Relaxed structures from a DFT study of interstitial Zn in InGaZnO4 (P2/m)

They can include metastable forms and reference structures, such as a clean host or a free molecule. Learned potentials proposed many of the starting structures, and made any amorphous part.

A periodic cell (Ga24In24O96Zn25, charge +2), relaxed in HSE06:
169
Lattice="-9.4983 3.2922 -8.6329 -2.0037 -9.8765 8.6329 -7.7547 6.5843 8.6329" pbc="T T T"
O -11.454 4.957 -5.462
O -8.592 3.302 -5.35
In -7.606 1.649 -4.388
In -10.504 3.311 -4.397
In -10.504 -0.007 -4.343
O -6.659 0.014 -3.327
O -9.551 1.655 -3.273
O -12.373 3.293 -3.327
O -9.559 -1.622 -3.184
Zn -6.677 -0.023 -1.354
Ga -9.558 1.653 -1.421
Zn -12.462 3.294 -1.358
Zn -6.674 3.315 -1.355
Ga -9.542 -1.657 -1.253
Zn -12.466 0.002 -1.334
Ga -3.801 1.646 -1.253
Ga -9.536 4.956 -1.277
Zn -12.44 6.585 -1.33
Ga -15.293 8.241 -1.239
O -10.464 -3.289 -1.067
O -4.709 0.002 -1.07
O -10.439 0.043 -1.006
O -10.439 3.262 -1.009
O -7.708 -1.645 -0.947
O -7.761 1.647 -0.929
O -13.461 1.651 -0.94
O -13.452 4.94 -0.938
O -9.546 -4.93 0.921
O -9.53 -1.675 0.899
O -3.794 -1.646 0.925
O -3.799 1.645 0.923
O -15.299 4.93 0.916
O -9.524 4.974 0.896
O -15.293 8.223 0.932
O -12.539 -3.284 1.033
O -12.572 0.001 1.015
O -6.754 -0.024 0.978
O -12.572 3.295 1.022
O -6.756 3.318 0.978
O -12.537 6.579 1.042
O -6.798 -3.287 1.072
Zn -10.621 -0.088 1.139
O -1.045 0 1.054
Ga -7.584 1.647 1.064
Zn -10.621 3.392 1.13
Ga -7.694 -1.645 1.244
Ga -13.463 1.649 1.25
O -9.497 1.651 1.156
Zn -10.561 -6.581 1.296
Ga -7.707 -4.937 1.252
Zn -10.568 -3.304 1.339
Ga -13.462 -1.652 1.252
Ga -1.961 -1.633 1.25
Zn -4.791 0.001 1.344
Ga -13.459 4.948 1.252
Zn -16.296 6.579 1.329
Zn -4.829 -3.266 1.357
O -7.512 1.645 3.097
O -7.705 -4.935 3.196
O -1.954 -1.662 3.176
O -13.447 -1.636 3.193
O -7.716 -1.597 3.197
O -10.648 -0.071 3.219
O -13.425 1.647 3.199
O -10.654 3.377 3.213
O -13.458 4.936 3.194
O -7.717 4.89 3.201
O -13.438 8.226 3.18
O -10.607 -3.284 3.322
O -4.845 -3.296 3.329
O -4.844 -0.006 3.325
In -9.552 1.657 3.258
O -16.373 3.293 3.333
O -4.851 3.297 3.32
O -16.362 6.57 3.296
O -10.6 6.577 3.323
In -6.754 -6.584 4.32
In -9.628 -4.937 4.311
In -12.505 -3.284 4.317
In -6.758 -3.29 4.305
In -15.374 -1.644 4.315
In -9.632 -1.645 4.332
In -3.872 -1.648 4.326
In -12.51 0.003 4.334
In -15.384 1.641 4.324
In -3.869 1.651 4.309
In -12.512 3.292 4.328
In -15.381 4.939 4.322
In -9.633 4.937 4.336
In -12.502 6.581 4.317
In -3.893 -4.942 4.366
In -6.732 -0.004 4.356
In -6.732 3.294 4.356
O -8.665 -6.599 5.306
O -2.909 -6.592 5.337
O -14.4 -3.289 5.316
O -8.65 -3.281 5.314
O -2.884 -3.288 5.327
O -14.406 0.002 5.326
O -8.673 0.031 5.34
O -8.681 3.243 5.33
O -14.409 3.289 5.319
O -5.803 -8.236 5.436
O -11.565 -4.953 5.428
O -5.819 -4.931 5.446
O -5.808 -1.654 5.445
O -11.545 -1.616 5.446
O -11.55 4.907 5.445
O -17.303 1.63 5.456
O -11.605 1.647 5.517
O -5.808 1.644 5.454
Zn -9.676 1.631 5.744
Zn -2.946 -6.582 7.327
Zn -8.685 -3.308 7.298
Zn -14.471 -0.003 7.31
Zn -14.471 3.292 7.301
Zn -8.689 6.605 7.306
Ga -5.808 -4.942 7.392
Ga -11.565 -1.651 7.399
Ga -5.798 -1.663 7.39
Ga -17.308 1.648 7.404
Ga -5.791 1.641 7.401
Ga -11.568 4.943 7.398
Zn -8.633 -0.111 7.482
Zn -8.637 3.387 7.468
O -6.712 -6.589 7.571
O -12.467 -3.292 7.567
O -6.719 -3.293 7.604
O -18.219 -0.001 7.605
O -12.5 -0.024 7.632
O -6.696 -0.011 7.582
Ga -11.677 1.645 7.563
O -12.505 3.312 7.632
O -6.699 3.294 7.586
O -3.965 -8.23 7.712
O -9.708 -4.937 7.676
O -3.966 -4.935 7.69
O -15.463 -1.651 7.712
O -9.725 -1.681 7.714
O -15.464 1.648 7.715
O -9.748 1.64 7.665
O -9.723 4.962 7.706
O -5.796 -4.94 9.559
O -11.548 -1.647 9.574
O -5.8 -1.644 9.574
O -11.538 1.645 9.575
O -8.797 -3.298 9.702
O -14.553 0.004 9.686
O -8.805 0.003 9.653
O -8.81 3.271 9.65
Ga -3.958 -8.224 9.856
Ga -9.696 -4.939 9.879
Ga -9.717 -1.668 9.916
Ga -15.45 -1.648 9.868
Zn -6.795 -6.581 9.971
Zn -12.571 -3.285 9.973
Zn -6.814 -3.297 9.959
Zn -12.588 -0.025 9.993
Zn -6.8 -0.004 9.999
Ga -9.707 1.636 9.978
O -9.702 -1.642 11.841
O -6.858 -3.294 11.948
O -9.71 1.629 11.859
O -12.603 0.006 11.961
In -8.755 -3.301 12.947
In -11.635 -1.65 12.961
In -8.756 -0.014 13.011
O -10.649 -3.307 13.955
O -7.812 -4.938 14.084

A periodic cell (Ga24In24O96Zn25, charge +2), relaxed in DD-r2SCAN (24.7% exact exchange):
169
Lattice="-9.4467 3.2725 -8.5453 -1.9887 -9.8174 8.5453 -7.7065 6.545 8.5453" pbc="T T T"
O -11.388 4.927 -5.405
O -8.545 3.283 -5.296
In -10.445 -0.008 -4.296
In -7.565 1.638 -4.339
In -10.444 3.29 -4.346
O -6.622 0.014 -3.286
O -12.301 3.273 -3.284
O -9.497 1.645 -3.234
O -9.506 -1.612 -3.145
Ga -9.503 1.642 -1.392
Zn -12.389 0.002 -1.307
Zn -6.638 -0.022 -1.328
Zn -12.386 3.274 -1.328
Zn -6.634 3.294 -1.329
Ga -9.484 4.924 -1.252
Zn -12.366 6.545 -1.304
Ga -9.49 -1.645 -1.231
Ga -3.781 1.636 -1.229
Ga -15.207 8.191 -1.216
O -10.403 -3.268 -1.046
O -10.378 0.043 -0.989
O -4.682 0.002 -1.049
O -10.378 3.242 -0.992
O -7.667 -1.634 -0.933
O -13.384 1.641 -0.927
O -7.715 1.636 -0.918
O -13.376 4.91 -0.923
O -9.49 -4.901 0.918
O -9.475 -1.662 0.899
O -3.769 -1.637 0.919
O -3.775 1.635 0.919
O -15.21 4.9 0.91
O -9.468 4.941 0.895
O -15.204 8.172 0.927
O -12.466 -3.265 1.024
O -12.497 0.002 1.008
O -6.713 -0.025 0.97
O -1.039 -0.001 1.041
O -12.499 3.275 1.013
O -6.716 3.298 0.97
O -12.465 6.539 1.032
O -6.76 -3.268 1.062
Zn -10.558 -0.083 1.137
O -9.437 1.642 1.147
Ga -7.534 1.636 1.058
Zn -10.56 3.368 1.127
Ga -7.661 -4.908 1.238
Ga -13.381 -1.641 1.237
Ga -7.648 -1.635 1.23
Ga -1.947 -1.625 1.237
Ga -13.383 1.639 1.235
Ga -13.38 4.917 1.236
Zn -10.501 -6.543 1.279
Zn -10.508 -3.283 1.32
Zn -4.804 -3.246 1.342
Zn -4.763 -0.001 1.325
Zn -16.206 6.539 1.311
O -1.942 -1.651 3.146
O -7.458 1.634 3.066
O -13.358 8.177 3.149
O -7.659 -4.906 3.165
O -13.367 -1.626 3.162
O -7.669 -1.586 3.167
O -10.584 -0.065 3.193
O -13.348 1.637 3.168
In -9.486 1.65 3.241
O -10.593 3.355 3.185
O -13.381 4.906 3.162
O -7.671 4.859 3.17
O -10.545 -3.264 3.288
O -4.816 -3.275 3.297
O -4.812 -0.008 3.292
O -16.278 3.273 3.3
O -4.819 3.278 3.286
O -16.266 6.53 3.263
O -10.538 6.537 3.289
In -6.714 -6.545 4.282
In -9.571 -4.907 4.272
In -3.868 -4.913 4.324
In -12.431 -3.265 4.278
In -6.717 -3.271 4.266
In -15.283 -1.634 4.275
In -9.576 -1.635 4.292
In -3.847 -1.638 4.29
In -12.438 0.002 4.294
In -6.687 -0.005 4.316
In -15.295 1.631 4.284
In -3.843 1.64 4.27
In -12.442 3.273 4.288
In -6.688 3.273 4.315
In -15.292 4.909 4.283
In -9.577 4.908 4.296
In -12.429 6.542 4.276
O -8.614 -6.559 5.259
O -2.89 -6.553 5.291
O -14.314 -3.27 5.271
O -8.598 -3.261 5.268
O -2.864 -3.269 5.281
O -14.322 0.002 5.28
O -8.624 0.039 5.286
O -8.635 3.209 5.271
O -14.326 3.269 5.274
O -5.769 -8.188 5.389
O -11.496 -4.924 5.381
O -5.784 -4.901 5.398
O -11.477 -1.607 5.399
O -5.773 -1.645 5.398
O -17.203 1.62 5.407
O -5.77 1.633 5.406
O -11.484 4.878 5.397
O -11.539 1.638 5.471
Zn -9.628 1.617 5.703
Zn -8.631 -3.289 7.238
Zn -14.385 -0.004 7.249
Zn -14.386 3.273 7.241
Zn -8.636 6.565 7.246
Zn -2.925 -6.542 7.265
Ga -5.773 -4.912 7.327
Ga -5.762 -1.654 7.327
Ga -11.498 -1.643 7.335
Ga -17.207 1.638 7.337
Ga -5.755 1.631 7.335
Ga -11.501 4.913 7.332
Zn -8.578 -0.112 7.408
Zn -8.584 3.365 7.394
O -6.669 -6.549 7.503
O -12.392 -3.275 7.5
O -6.677 -3.274 7.535
O -18.111 -0.002 7.535
O -6.655 -0.01 7.509
Ga -11.616 1.635 7.496
O -6.66 3.273 7.511
O -3.94 -8.181 7.635
O -9.652 -4.908 7.602
O -3.941 -4.905 7.617
O -9.667 -1.669 7.635
O -15.373 -1.643 7.636
O -12.427 -0.025 7.562
O -15.374 1.638 7.639
O -9.694 1.629 7.609
O -12.431 3.293 7.562
O -9.665 4.928 7.625
O -5.756 -4.91 9.467
O -11.476 -1.638 9.481
O -5.762 -1.633 9.479
O -11.474 1.635 9.488
O -8.743 -3.278 9.603
O -14.466 0.003 9.588
O -8.75 0.001 9.559
O -8.755 3.253 9.556
Ga -3.929 -8.175 9.756
Ga -9.634 -4.91 9.776
Ga -9.655 -1.657 9.814
Ga -15.356 -1.639 9.767
Zn -6.752 -6.541 9.864
Zn -12.496 -3.267 9.866
Zn -6.773 -3.277 9.853
Zn -12.515 -0.027 9.89
Zn -6.761 -0.003 9.893
Ga -9.649 1.625 9.865
O -9.642 -1.634 11.723
O -9.65 1.618 11.737
O -6.814 -3.274 11.827
O -12.526 0.005 11.842
In -8.7 -3.281 12.819
In -11.563 -1.641 12.836
In -8.702 -0.013 12.881
O -10.582 -3.29 13.822
O -7.762 -4.908 13.948

A periodic cell (Ga24In24O96Zn25, charge +2), relaxed in r2SCAN:
169
Lattice="-9.5138 3.2959 -8.5977 -2.0024 -9.8877 8.5977 -7.7605 6.5918 8.5977" pbc="T T T"
O -11.471 4.963 -5.44
O -8.605 3.307 -5.335
In -7.619 1.65 -4.365
In -10.518 3.313 -4.373
In -10.519 -0.008 -4.323
O -6.67 0.014 -3.299
O -9.565 1.657 -3.252
O -12.389 3.297 -3.297
O -9.572 -1.624 -3.162
Ga -9.573 1.654 -1.398
Zn -12.478 0.001 -1.312
Zn -6.686 -0.022 -1.334
Zn -12.475 3.297 -1.334
Zn -6.682 3.317 -1.334
Ga -9.551 4.96 -1.256
Zn -12.455 6.593 -1.309
Ga -9.557 -1.659 -1.236
Ga -3.809 1.648 -1.233
Ga -15.315 8.251 -1.219
O -4.721 0.002 -1.051
O -10.482 -3.292 -1.049
O -10.456 0.043 -0.992
O -10.457 3.265 -0.995
O -7.717 -1.647 -0.935
O -7.768 1.648 -0.924
O -13.477 1.653 -0.929
O -13.468 4.946 -0.926
O -9.56 -4.935 0.921
O -9.544 -1.677 0.901
O -3.801 -1.649 0.923
O -3.805 1.646 0.922
O -15.32 4.935 0.915
O -9.537 4.978 0.896
O -15.313 8.232 0.93
O -12.549 -3.289 1.025
O -12.582 0.001 1.007
O -6.756 -0.024 0.972
O -1.041 0 1.045
O -12.583 3.298 1.013
O -6.759 3.32 0.971
O -12.547 6.587 1.033
O -6.802 -3.291 1.064
Zn -10.634 -0.089 1.139
Ga -7.59 1.648 1.066
O -9.51 1.652 1.15
Zn -10.635 3.395 1.131
Ga -7.714 -4.942 1.242
Ga -13.475 -1.654 1.24
Ga -7.701 -1.647 1.233
Ga -1.961 -1.636 1.24
Ga -13.477 1.65 1.238
Ga -13.473 4.953 1.24
Zn -10.574 -6.589 1.284
Zn -10.582 -3.308 1.326
Zn -4.836 -3.27 1.347
Zn -4.797 0 1.331
Zn -16.319 6.586 1.316
O -7.515 1.646 3.086
O -7.714 -4.942 3.182
O -1.957 -1.663 3.162
O -13.462 -1.639 3.178
O -7.724 -1.598 3.183
O -10.665 -0.081 3.201
O -13.44 1.648 3.184
O -10.67 3.389 3.195
O -13.474 4.942 3.179
O -7.725 4.895 3.186
O -13.452 8.236 3.166
O -10.619 -3.289 3.302
O -4.849 -3.299 3.311
O -4.847 -0.007 3.305
In -9.567 1.658 3.26
O -16.392 3.296 3.313
O -4.855 3.3 3.3
O -16.38 6.577 3.276
O -10.612 6.585 3.302
In -6.761 -6.592 4.309
In -9.638 -4.944 4.299
In -12.519 -3.288 4.305
In -6.764 -3.295 4.291
In -9.643 -1.65 4.319
In -3.874 -1.65 4.316
In -15.391 -1.646 4.301
In -12.525 0.001 4.321
In -6.736 -0.006 4.342
In -15.402 1.643 4.309
In -3.871 1.652 4.297
In -12.528 3.297 4.315
In -6.736 3.298 4.342
In -15.399 4.944 4.308
In -9.643 4.946 4.323
In -12.516 6.589 4.304
In -3.895 -4.948 4.35
O -8.674 -6.607 5.299
O -2.911 -6.6 5.331
O -14.416 -3.293 5.31
O -8.658 -3.286 5.308
O -2.884 -3.293 5.32
O -14.422 0.003 5.32
O -8.681 0.03 5.334
O -8.689 3.247 5.323
O -14.426 3.292 5.313
O -5.809 -8.246 5.425
O -11.577 -4.96 5.417
O -5.825 -4.936 5.435
O -5.813 -1.658 5.434
O -11.557 -1.62 5.436
O -17.322 1.631 5.443
O -5.811 1.645 5.442
O -11.563 4.914 5.434
O -11.611 1.649 5.504
Zn -9.682 1.633 5.727
Zn -2.946 -6.589 7.312
Zn -8.691 -3.313 7.286
Zn -14.487 -0.003 7.297
Zn -14.487 3.296 7.288
Zn -8.696 6.613 7.293
Ga -5.815 -4.948 7.376
Ga -11.58 -1.654 7.385
Ga -5.804 -1.666 7.376
Ga -5.797 1.642 7.384
Ga -17.329 1.65 7.385
Zn -8.643 3.394 7.441
Ga -11.583 4.948 7.381
Zn -8.639 -0.115 7.453
Ga -11.694 1.646 7.538
O -6.722 -6.597 7.554
O -12.485 -3.297 7.551
O -6.729 -3.298 7.588
O -18.243 -0.001 7.587
O -12.519 -0.024 7.612
O -6.706 -0.011 7.562
O -9.758 1.641 7.65
O -12.524 3.315 7.612
O -6.709 3.297 7.565
O -3.965 -8.239 7.685
O -9.716 -4.943 7.653
O -3.967 -4.942 7.667
O -15.477 -1.653 7.685
O -9.732 -1.684 7.689
O -15.479 1.651 7.689
O -9.731 4.967 7.679
O -5.801 -4.947 9.523
O -11.561 -1.649 9.536
O -5.805 -1.646 9.536
O -11.554 1.647 9.546
O -14.562 0.004 9.641
O -8.806 0.002 9.613
O -8.812 3.276 9.611
O -8.799 -3.303 9.659
Ga -3.955 -8.234 9.813
Ga -9.701 -4.946 9.832
Ga -15.463 -1.65 9.824
Zn -6.8 -6.59 9.922
Zn -12.584 -3.289 9.924
Zn -6.819 -3.302 9.911
Ga -9.723 -1.67 9.869
Zn -12.602 -0.026 9.948
Ga -9.714 1.637 9.923
Zn -6.807 -0.003 9.95
O -9.71 -1.644 11.791
O -9.718 1.629 11.808
O -6.86 -3.298 11.892
O -12.614 0.006 11.908
In -8.76 -3.304 12.896
In -11.644 -1.651 12.913
In -8.762 -0.014 12.96
O -10.656 -3.31 13.914
O -7.815 -4.942 14.036
